Relaxed point defects in GeTa2O6 (Cc)

Each is one defect in a periodic cell, named by the atoms that it adds and removes. Nearby atoms may have rearranged, and its site needn't be the most stable one. Unless it was free, the lattice is the bulk crystal's, which may come from another functional.

One Ge vacancy (Ge7O48Ta16), relaxed in r2SCAN:
71
Lattice="-8.4008 -2.428 -5.618 -8.5017 -2.428 5.4745 -16.852 4.856 -5.6897" pbc="T T T"
O -24.12 1.992 -10.726
O -26.488 2.053 -9.271
O -19.301 2.151 -8.166
Ge -16.741 -0.946 -6.781
Ta -19.678 1.173 -6.596
O -21.685 2.086 -6.567
O -13.187 -0.334 -6.51
O -18.04 0.359 -6.353
O -22.848 -0.329 -6.09
O -27.361 0.349 -5.46
O -19.319 2.635 -5.392
Ge -25.989 1.581 -5.308
O -24.27 1.693 -5.264
O -15.708 -0.373 -5.147
O -12.137 -2.12 -4.869
O -20.593 0.292 -4.917
Ta -22.471 1.186 -4.823
Ta -14.029 3.626 -4.773
Ta -14.001 -1.237 -4.72
Ge -25.17 -1.53 -4.097
Ge -16.773 0.916 -4.04
Ge -8.314 -1.525 -3.926
Ta -19.674 -1.238 -3.885
O -30.127 0.299 -3.875
Ta -19.696 3.669 -3.851
O -21.643 -2.136 -3.803
O -13.179 0.286 -3.755
Ta -28.362 1.24 -3.756
Ta -11.228 1.282 -3.776
O -21.715 2.702 -3.802
O -26.591 2.016 -3.712
O -18.047 -0.396 -3.606
O -9.58 2.067 -3.515
O -22.914 0.161 -3.342
O -14.451 2.613 -3.272
O -14.503 -2.215 -3.239
O -19.323 -2.648 -2.603
O -10.813 -0.213 -2.552
O -19.3 2.204 -2.612
O -24.174 -2.059 -2.433
O -7.284 -2.028 -2.39
O -15.732 0.355 -2.377
O -24.113 2.692 -2.252
O -12.133 -2.731 -2.118
Ta -22.437 -1.274 -2.061
O -20.56 -0.294 -2.132
O -12.13 2.085 -2.08
Ta -14.083 -3.699 -1.991
O -3.674 -0.319 -1.978
Ta -14.015 1.181 -1.987
Ta -5.713 -1.287 -1.853
Ge -25.263 1.486 -1.394
Ge -16.794 -0.94 -1.267
Ta -11.331 -1.22 -1.086
Ta -19.706 1.183 -1.109
Ta -19.688 -3.613 -1.04
O -13.21 -0.355 -0.977
O -21.573 2.178 -0.949
O -9.686 -2.1 -0.765
O -18.057 0.384 -0.831
O -22.899 -0.213 -0.584
O -14.518 -2.641 -0.485
O -6.137 -0.241 -0.377
O -19.311 -2.174 0.171
O -10.877 0.202 0.215
O -15.755 -0.385 0.429
O -20.544 0.385 0.645
O -12.18 -2.162 0.686
Ta -14.045 -1.257 0.807
O -14.482 -2.21 2.324
O -9.69 -2.065 4.76
